Relaxed structures from a DFT study of a vacancy of Al next to interstitial H in LaAlO3 (R-3c)

They can include metastable forms and reference structures, such as a clean host or a free molecule. Learned potentials proposed many of the starting structures, and made any amorphous part.

A periodic cell (Al31HLa32O96, charge -2), relaxed in HSE06:
160
Lattice="0 0 -13.0697 0 -12.3752 4.3566 -10.7172 6.1876 4.3566" pbc="T T T"
O -1.441 -0.576 -11.933
Al -2.679 -1.544 -10.876
O -1.24 -7.132 -9.796
O -0.186 -4.656 -9.781
La -2.658 -4.631 -9.806
O -1.268 -2.157 -9.776
O -2.888 -0.006 -9.778
O -6.559 2.141 -9.786
Al -0.011 -12.336 -8.705
Al -5.353 -3.086 -8.706
Al -8.008 1.531 -8.692
Al -2.681 1.542 -8.709
O -1.432 -8.679 -7.631
O -4.108 -8.336 -7.618
La -5.352 -6.187 -7.613
O -2.496 -6.186 -7.637
La 0.001 -6.176 -7.636
O -4.104 -4.015 -7.61
O -6.778 -3.671 -7.608
O -1.428 -3.709 -7.617
La -2.658 -1.559 -7.627
O -5.143 -1.535 -7.628
O -6.791 0.593 -7.623
O -1.442 0.599 -7.611
O -9.47 0.925 -7.608
O -4.119 0.954 -7.615
O -7.816 3.082 -7.585
O -9.461 5.252 -7.64
Al -8.023 -4.626 -6.536
Al -2.671 -4.643 -6.529
Al -5.357 0.003 -6.537
Al -8.043 4.637 -6.546
O -0.205 -7.755 -5.453
O -5.568 -7.732 -5.45
O -3.932 -5.583 -5.46
O -1.261 -5.29 -5.475
La -10.707 -3.078 -5.455
O -6.588 -0.953 -5.456
La -8.061 1.564 -5.458
La -10.716 6.161 -5.454
O -1.241 -10.239 -5.448
O -3.911 -9.881 -5.448
La -2.686 -7.728 -5.448
O -6.594 -5.223 -5.439
O -8.224 -3.086 -5.442
La -5.345 -3.099 -5.439
O -2.844 -3.092 -5.413
O -1.219 -0.95 -5.423
O -9.278 -0.614 -5.447
O -3.913 -0.596 -5.442
O -5.566 1.54 -5.444
O -9.283 3.722 -5.439
Al -5.37 -6.194 -4.363
Al 0 -6.228 -4.392
Al -8.027 -1.544 -4.363
Al -2.692 -1.51 -4.372
Al -10.716 3.095 -4.37
Al -5.358 3.087 -4.36
La -5.365 -9.272 -3.28
O -2.485 -9.296 -3.265
La -0.001 -9.281 -3.259
O -4.11 -7.135 -3.28
O -1.45 -6.832 -3.273
La -8.027 -4.652 -3.279
O -10.501 -4.634 -3.258
O -5.149 -4.639 -3.27
O -6.773 -2.483 -3.277
O -1.448 -2.5 -3.279
O -9.463 -2.146 -3.264
O -4.085 -2.147 -3.251
O -7.826 0.004 -3.294
La -5.36 0.003 -3.258
O -2.456 -0.008 -3.25
O -4.105 2.139 -3.281
O -9.457 2.163 -3.281
O -6.779 2.484 -3.268
O -10.532 4.646 -3.274
La -8.049 4.632 -3.278
O -6.779 -6.786 -3.246
La -2.627 -4.666 -3.212
H -0.692 -2.62 -2.674
Al -2.682 -7.753 -2.174
Al -10.711 -3.098 -2.178
Al -5.354 -3.097 -2.176
Al -8.027 1.539 -2.19
La -0.009 -6.033 -1.164
O -9.283 0.577 -1.152
La -2.661 -10.818 -1.087
O -0.186 -10.823 -1.096
O -3.93 -8.701 -1.104
O -6.605 -8.336 -1.074
O -1.247 -8.341 -1.088
O -8.233 -6.184 -1.095
La -5.377 -6.189 -1.096
O -2.918 -6.228 -1.073
O -6.622 -4.035 -1.106
O -9.279 -3.688 -1.087
O -3.975 -3.714 -1.063
O -5.557 -1.55 -1.083
La -2.647 -1.567 -1.065
La -8.028 -1.541 -1.084
O -0.243 -1.418 -1.058
O -3.925 0.604 -1.095
O -6.595 0.925 -1.112
O -8.209 3.085 -1.113
La -5.372 3.079 -1.082
O -1.372 -4.088 -1.042
La -10.684 3.057 -1.007
Al -2.719 -4.658 0.021
Al -8.044 -4.638 -0.007
Al -5.373 0.011 0.005
La -0.011 -3.093 0.856
O -10.538 1.431 0.997
O -9.403 4.114 0.996
O -1.436 -9.884 1.087
O -5.15 -7.738 1.084
La -2.667 -7.735 1.083
O -6.794 -5.586 1.084
O -1.46 -5.587 1.126
O -9.485 -5.236 1.066
O -4.126 -5.244 1.107
O -7.826 -3.103 1.09
La -5.355 -3.085 1.089
O -2.513 -3.078 1.102
O -9.457 -0.984 1.056
O -4.116 -0.928 1.095
O -6.795 -0.597 1.093
La -8.184 1.619 1.148
O -5.147 1.558 1.079
O -6.78 3.707 1.082
La -10.67 6.152 1.122
Al -2.674 -10.824 2.184
Al -10.707 -6.19 2.177
Al -5.353 -6.192 2.181
Al -0.002 -6.181 2.173
Al -8.037 -1.544 2.172
Al -5.364 3.097 2.179
O -9.236 -6.762 3.203
La -8.169 4.567 3.186
O -1.263 -11.357 3.311
O -2.899 -9.263 3.254
O -6.582 -7.136 3.257
O -3.919 -6.783 3.269
La -8.033 -4.626 3.262
O -5.553 -4.643 3.282
O -9.274 -2.498 3.259
O -3.932 -2.488 3.268
O -6.599 -2.16 3.268
O -8.219 -0.024 3.272
La -5.367 -0.001 3.254
O -9.19 2.422 3.334
Al -8.015 -7.709 4.323
Al -10.715 -3.077 4.349
Al -2.683 -7.731 4.35
La -2.686 -10.819 5.447
O -7.81 -6.14 5.417
O -9.462 -4.018 5.44
La -8.059 -1.541 5.433
O -10.531 -1.553 5.458
O -9.277 -5.551 7.611

A periodic cell (Al31HLa32O96, charge -2), relaxed in DD-r2SCAN (22.6% exact exchange):
160
Lattice="0 0 -13.0462 0 -12.3347 4.3487 -10.6821 6.1673 4.3487" pbc="T T T"
O -1.424 -0.603 -11.912
Al -2.673 -1.54 -10.855
O -1.256 -7.083 -9.781
La -2.654 -4.618 -9.785
O -0.159 -4.64 -9.764
O -1.278 -2.178 -9.76
O -2.847 -0.007 -9.759
La 0.001 -0.023 -9.788
O -6.562 2.16 -9.773
Al -0.011 -12.295 -8.684
Al -5.338 -3.078 -8.689
Al -0.001 -3.084 -8.71
Al -7.984 1.525 -8.675
Al -2.675 1.536 -8.691
O -1.411 -8.62 -7.615
O -4.078 -8.338 -7.6
La -5.339 -6.17 -7.596
O -2.522 -6.164 -7.626
La -0.002 -6.16 -7.62
O -4.076 -3.974 -7.594
O -6.743 -3.691 -7.593
O -1.41 -3.722 -7.601
La -2.654 -1.553 -7.612
O -5.165 -1.532 -7.612
O -6.75 0.624 -7.607
O -1.421 0.625 -7.597
O -9.418 0.893 -7.585
O -4.088 0.919 -7.597
O -7.826 3.076 -7.578
O -9.416 5.269 -7.614
Al -7.999 -4.613 -6.521
Al -2.665 -4.629 -6.516
Al -5.341 0.002 -6.523
Al -8.017 4.622 -6.53
O -1.275 -5.305 -5.468
O -1.258 -10.176 -5.437
O -3.92 -9.881 -5.434
O -5.515 -7.709 -5.436
La -2.68 -7.706 -5.435
O -0.17 -7.731 -5.439
O -9.262 -5.502 -5.442
O -3.936 -5.539 -5.447
O -6.59 -5.236 -5.428
O -8.165 -3.077 -5.43
La -5.332 -3.091 -5.427
O -2.806 -3.086 -5.4
O -6.589 -0.92 -5.445
O -1.237 -0.922 -5.416
O -9.269 -0.642 -5.43
O -3.921 -0.629 -5.429
O -5.513 1.533 -5.431
La -8.032 1.555 -5.444
O -9.271 3.73 -5.432
Al -5.354 -6.175 -4.353
Al -0.004 -6.206 -4.381
Al -8.003 -1.54 -4.352
Al -2.687 -1.51 -4.364
Al -5.341 3.076 -4.351
O -2.511 -9.264 -3.259
La -5.35 -9.242 -3.272
O -4.084 -7.084 -3.269
O -1.431 -6.837 -3.266
O -10.505 -4.617 -3.251
La -8.004 -4.637 -3.27
O -5.169 -4.623 -3.263
O -1.422 -2.458 -3.269
O -6.734 -2.445 -3.271
O -9.415 -2.169 -3.253
O -7.834 0.003 -3.283
O -9.413 2.181 -3.273
O -4.077 2.161 -3.271
O -6.742 2.446 -3.261
O -10.528 4.63 -3.268
La -8.021 4.617 -3.27
La -0.002 -9.248 -3.248
O -6.744 -6.791 -3.238
La -2.618 -4.645 -3.21
O -4.052 -2.172 -3.24
La -5.342 0.001 -3.247
O -2.483 -0.009 -3.248
H -0.671 -2.648 -2.683
Al -2.675 -7.727 -2.168
Al -10.678 -3.088 -2.171
Al -5.338 -3.088 -2.169
Al -8.002 1.534 -2.183
La -0.011 -6.004 -1.156
La -2.655 -10.783 -1.082
O -0.158 -10.792 -1.089
O -3.935 -8.644 -1.099
O -6.601 -8.34 -1.073
O -1.263 -8.346 -1.085
O -8.174 -6.168 -1.085
La -5.358 -6.169 -1.093
O -2.875 -6.206 -1.07
O -6.62 -3.994 -1.104
O -9.269 -3.71 -1.083
O -3.984 -3.733 -1.056
La -2.626 -1.57 -1.063
La -8.004 -1.537 -1.079
O -5.51 -1.546 -1.079
O -9.268 0.604 -1.143
O -3.929 0.627 -1.093
O -6.592 0.895 -1.105
O -8.151 3.075 -1.112
La -5.354 3.069 -1.078
O -1.387 -4.039 -1.039
O -0.201 -1.416 -1.045
La -10.65 3.048 -1.012
Al 0 -9.236 -0.005
Al -8.019 -4.624 -0.004
Al -2.712 -4.642 0.023
Al -5.355 0.008 0.006
La -0.011 -3.082 0.878
O -10.545 1.434 0.992
O -9.357 4.066 0.996
O -1.416 -9.878 1.091
O -5.17 -7.713 1.083
La -2.659 -7.71 1.083
O -6.755 -5.536 1.085
O -1.434 -5.541 1.118
O -4.095 -5.258 1.109
O -9.437 -5.246 1.072
O -7.838 -3.089 1.087
La -5.342 -3.075 1.09
O -2.539 -3.071 1.106
O -9.415 -0.945 1.063
O -4.088 -0.899 1.095
O -6.757 -0.626 1.094
La -2.68 1.548 1.09
La -8.163 1.617 1.144
O -5.161 1.551 1.079
O -6.739 3.723 1.078
La -10.639 6.124 1.123
Al -2.667 -10.791 2.182
Al -10.674 -6.17 2.176
Al -5.338 -6.172 2.179
Al -0.003 -6.163 2.171
Al -8.014 -1.538 2.172
Al -5.349 3.085 2.176
O -9.229 -6.771 3.206
La -5.352 0 3.249
La -8.153 4.547 3.188
O -1.275 -11.355 3.302
O -2.856 -9.237 3.255
O -6.581 -7.083 3.252
O -3.927 -6.796 3.264
La -8.01 -4.613 3.26
O -5.502 -4.629 3.279
O -9.261 -2.467 3.254
O -3.936 -2.452 3.266
O -6.596 -2.184 3.264
O -8.16 -0.027 3.274
O -9.183 2.383 3.332
Al -7.99 -7.686 4.318
Al -2.676 -7.707 4.344
O -7.821 -6.125 5.413
O -9.417 -3.979 5.434
O -10.527 -1.546 5.447
La -8.032 -1.536 5.426
La -10.674 -3.072 7.602

A periodic cell (Al31HLa32O96, charge -2), relaxed in r2SCAN:
160
Lattice="0 0 -13.1111 0 -12.3986 4.3704 -10.7375 6.1993 4.3704" pbc="T T T"
O -1.436 -0.594 -11.968
Al -2.687 -1.548 -10.909
O -1.256 -7.131 -9.829
O -0.17 -4.667 -9.809
La -2.667 -4.642 -9.834
O -1.28 -2.182 -9.809
O -2.874 -0.009 -9.804
La 0 -0.025 -9.837
O -6.588 2.16 -9.821
Al -0.001 -3.1 -8.753
Al -0.012 -12.359 -8.727
Al -5.366 -3.093 -8.732
Al -8.025 1.532 -8.717
Al -2.688 1.544 -8.734
O -1.425 -8.674 -7.652
O -2.524 -6.195 -7.664
La -0.001 -6.191 -7.658
O -5.178 -1.537 -7.653
O -9.47 5.286 -7.655
O -4.105 -8.37 -7.637
La -5.366 -6.201 -7.634
O -4.102 -4.003 -7.63
O -6.782 -3.697 -7.628
O -1.422 -3.732 -7.637
La -2.667 -1.561 -7.649
O -6.792 0.617 -7.643
O -1.434 0.62 -7.633
O -9.475 0.909 -7.624
O -4.116 0.937 -7.633
O -7.854 3.092 -7.615
Al -8.041 -4.637 -6.554
Al -5.369 0.002 -6.555
Al -8.06 4.645 -6.563
Al -2.678 -4.653 -6.548
O -1.258 -10.242 -5.466
O -3.933 -9.923 -5.463
O -5.556 -7.751 -5.462
O -0.185 -7.773 -5.463
La -2.694 -7.746 -5.462
O -3.951 -5.578 -5.475
O -9.306 -5.545 -5.473
O -6.619 -5.255 -5.456
O -1.275 -5.323 -5.494
La -10.73 -3.087 -5.471
O -8.22 -3.096 -5.454
La -5.359 -3.107 -5.454
O -6.616 -0.938 -5.474
O -9.311 -0.637 -5.46
O -3.935 -0.622 -5.457
O -5.555 1.539 -5.455
La -8.075 1.563 -5.472
O -9.314 3.74 -5.46
O -2.83 -3.103 -5.425
O -1.237 -0.937 -5.443
Al -5.382 -6.207 -4.375
Al -0.003 -6.24 -4.404
Al -8.044 -1.548 -4.374
Al -2.7 -1.516 -4.385
Al -5.369 3.092 -4.372
La -5.377 -9.29 -3.288
O -2.512 -9.31 -3.278
La -0.002 -9.297 -3.265
O -4.11 -7.129 -3.285
O -1.443 -6.86 -3.279
O -6.784 -6.816 -3.253
La -8.044 -4.661 -3.287
O -10.546 -4.64 -3.27
O -5.183 -4.646 -3.281
O -6.775 -2.466 -3.285
O -1.437 -2.482 -3.285
O -9.47 -2.168 -3.268
O -4.079 -2.171 -3.256
O -7.862 0.005 -3.304
La -5.37 0.001 -3.264
O -2.484 -0.008 -3.264
O -9.466 2.185 -3.288
O -4.104 2.163 -3.287
O -6.783 2.471 -3.274
La -8.064 4.641 -3.286
O -10.572 4.656 -3.286
La -2.633 -4.671 -3.224
H -0.679 -2.647 -2.69
Al -2.689 -7.767 -2.179
Al -10.733 -3.105 -2.182
Al -5.365 -3.104 -2.18
Al -8.044 1.541 -2.194
Al -10.73 6.196 -2.184
La -0.011 -6.037 -1.163
O -9.312 0.594 -1.153
La -2.669 -10.84 -1.088
O -0.169 -10.849 -1.092
O -3.95 -8.701 -1.107
O -6.63 -8.375 -1.078
O -1.264 -8.381 -1.091
O -8.228 -6.201 -1.09
La -5.387 -6.202 -1.098
O -2.903 -6.241 -1.072
O -6.648 -4.026 -1.11
O -9.311 -3.72 -1.089
O -3.996 -3.744 -1.064
O -5.549 -1.556 -1.082
La -2.644 -1.576 -1.068
La -8.045 -1.546 -1.085
O -0.219 -1.426 -1.05
O -3.944 0.619 -1.099
O -6.62 0.907 -1.112
O -8.206 3.088 -1.112
La -5.382 3.084 -1.083
O -1.386 -4.076 -1.045
La -10.706 3.063 -1.013
Al 0 -9.283 -0.005
Al -2.727 -4.668 0.024
Al -8.06 -4.648 -0.004
Al -5.384 0.009 0.007
La -0.012 -3.098 0.876
O -10.582 1.441 0.997
O -9.413 4.102 1.004
O -1.428 -9.919 1.097
O -5.183 -7.751 1.086
La -2.673 -7.751 1.089
O -6.797 -5.575 1.091
O -1.45 -5.578 1.128
O -9.492 -5.263 1.077
O -4.123 -5.273 1.116
O -7.866 -3.105 1.092
La -5.369 -3.091 1.095
O -2.54 -3.085 1.106
O -9.468 -0.962 1.066
O -4.114 -0.911 1.102
O -6.798 -0.617 1.101
O -5.178 1.561 1.082
O -6.782 3.734 1.086
La -10.693 6.158 1.128
La -8.204 1.624 1.151
Al -2.681 -10.847 2.193
Al -5.365 -6.204 2.19
Al -0.003 -6.195 2.182
Al -8.055 -1.547 2.182
Al -5.377 3.101 2.188
O -9.269 -6.798 3.219
La -8.193 4.57 3.202
O -1.276 -11.404 3.319
O -2.883 -9.286 3.272
O -6.609 -7.133 3.266
O -3.941 -6.821 3.28
O -5.544 -4.656 3.298
La -8.051 -4.637 3.276
O -9.304 -2.49 3.269
O -3.951 -2.477 3.28
O -6.625 -2.186 3.279
O -8.215 -0.027 3.29
La -5.38 0 3.266
O -9.224 2.406 3.347
Al -8.031 -7.725 4.339
Al -2.69 -7.747 4.366
O -7.849 -6.153 5.435
La -2.694 -10.842 5.466
O -9.471 -4.007 5.461
O -10.572 -1.553 5.472
La -8.074 -1.545 5.453
